Relaxed surfaces of Sr2Y2AlCu5 (R3m)

Miller indices refer to the conventional cell with roughly a = 4.3 Å, c = 42.6 Å. A slab's termination, or an adsorbate's site, needn't be the most stable one. Unless it was free, the lattice is the bulk crystal's, which may come from another functional.

A (0001) slab (1 Al, 5 Cu, 2 Sr and 2 Y atoms), relaxed in r2SCAN:
10
Lattice="4.2914 0 0 -2.1457 3.7165 0 0 0 26.5607" pbc="T T F"
Sr 0 0 7.728
Cu 0 2.478 9.709
Cu 2.146 1.239 9.757
Y 0 0 11.431
Al 2.146 1.239 13.28
Cu 0 2.478 13.278
Y 0 0 15.131
Cu 2.146 1.239 16.804
Cu 0 2.478 16.852
Sr 0 0 18.833

A (1 0 -1 10) slab (4 Al, 20 Cu, 8 Sr and 8 Y atoms), relaxed in r2SCAN with the first 26 atoms held:
40
Lattice="4.2914 0 0 0 19.4561 0 0 0 31.7095" pbc="T T F"
Cu 0 0.962 12.193
Cu 2.146 6.044 12.817
Y 0 3.829 13.039
Cu 2.146 1.787 13.119
Cu 0 11.136 13.431
Y 2.146 9.053 13.545
Al 0 6.837 13.769
Sr 0 14.294 14.037
Cu 2.146 11.88 14.424
Cu 2.146 3.328 15.059
Sr 0 0.955 15.412
Cu 0 8.41 15.683
Y 2.146 6.196 15.904
Cu 0 4.153 15.985
Cu 2.146 13.503 16.297
Y 0 11.419 16.411
Al 2.146 9.203 16.635
Sr 2.146 16.66 16.903
Cu 0 14.246 17.29
Cu 0 5.695 17.925
Sr 2.146 3.321 18.278
Cu 2.146 10.777 18.548
Y 0 8.562 18.77
Cu 2.146 6.519 18.85
Y 2.146 13.786 19.277
Al 0 11.569 19.5
Sr 0 8.641 8.111
Cu 0 4.841 9.119
Cu 2.146 6.331 9.074
Cu 2.146 8.635 10.397
Cu 0 2.843 10.553
Al 2.146 4.288 10.599
Y 0 6.752 10.915
Sr 2.146 11.738 11.086
Cu 0 9.531 11.447
Cu 2.146 7.93 20.847
Sr 0 5.655 21.117
Y 2.146 10.677 21.419
Cu 0 8.763 21.794
Sr 2.146 7.971 23.929
